Relaxed surfaces of CdOHCl (P-3m1)

Miller indices refer to the conventional cell with roughly a = 3.7 Å, c = 10.8 Å. A slab's termination, or an adsorbate's site, needn't be the most stable one. Unless it was free, the lattice is the bulk crystal's, which may come from another functional.

A (0001) slab (2 Cd, 2 Cl, 2 H and 2 O atoms), relaxed in r2SCAN:
8
Lattice="3.6688 0 0 -1.8344 3.1773 0 0 0 21.9272" pbc="T T F"
Cl 0 2.118 7.19
Cd 0 0 8.709
O 1.834 1.059 9.753
H 1.834 1.059 10.719
H 0 2.118 11.208
O 0 2.118 12.174
Cd 0 0 13.218
Cl 1.834 1.059 14.737

A (0001) slab (4 Cd, 4 Cl, 4 H and 4 O atoms), relaxed in r2SCAN with the first 10 atoms held:
16
Lattice="3.6688 0 0 -1.8344 3.1773 0 0 0 32.773" pbc="T T F"
H 1.834 1.059 10.719
H 0 2.118 11.208
O 0 2.118 12.174
Cd 0 0 13.218
Cl 1.834 1.059 14.737
Cl 0 2.118 18.036
Cd 0 0 19.555
O 1.834 1.059 20.599
H 1.834 1.059 21.565
H 0 2.118 22.054
Cl 0 2.118 7.19
Cd 0 0 8.709
O 1.834 1.059 9.753
O 0 2.118 23.02
Cd 0 0 24.064
Cl 1.834 1.059 25.583
